Relaxed structures: Pd2Al with Sb on 1 of 8 Al sites

The cell and atoms relaxed within their starting symmetry. The learned potential PET-MAD chose the sites of any additives.

The crystal (Al7Pd16Sb), relaxed in r2SCAN:
{"group": "Cm", "cell": {"a": 10.987, "b": 8.16, "c": 9.58, "beta": 124.75}, "sites": [["Al", "2a", 0.2188, 0, 0.3925], ["Al", "2a", 0.2263, 0.5, 0.3954], ["Al", "2a", 0.3293, 0.5, 0.1104], ["Al", "4b", 0.0294, 0.2501, 0.6081], ["Al", "4b", 0.4192, 0.2502, 0.8865], ["Pd", "2a", 0.0116, 0, 0.437], ["Pd", "2a", 0.0173, 0.5, 0.4432], ["Pd", "2a", 0.0673, 0, 0.0603], ["Pd", "2a", 0.0768, 0.5, 0.0652], ["Pd", "2a", 0.2462, 0, 0.787], ["Pd", "2a", 0.2488, 0.5, 0.7923], ["Pd", "2a", 0.456, 0.5, 0.7067], ["Pd", "2a", 0.4561, 0, 0.7073], ["Pd", "4b", 0.0052, 0.2435, 0.2091], ["Pd", "4b", 0.1687, 0.2555, 0.9297], ["Pd", "4b", 0.2402, 0.2498, 0.5657], ["Pd", "4b", 0.2959, 0.2517, 0.2974], ["Sb", "2a", 0.3286, 0, 0.1096]]}
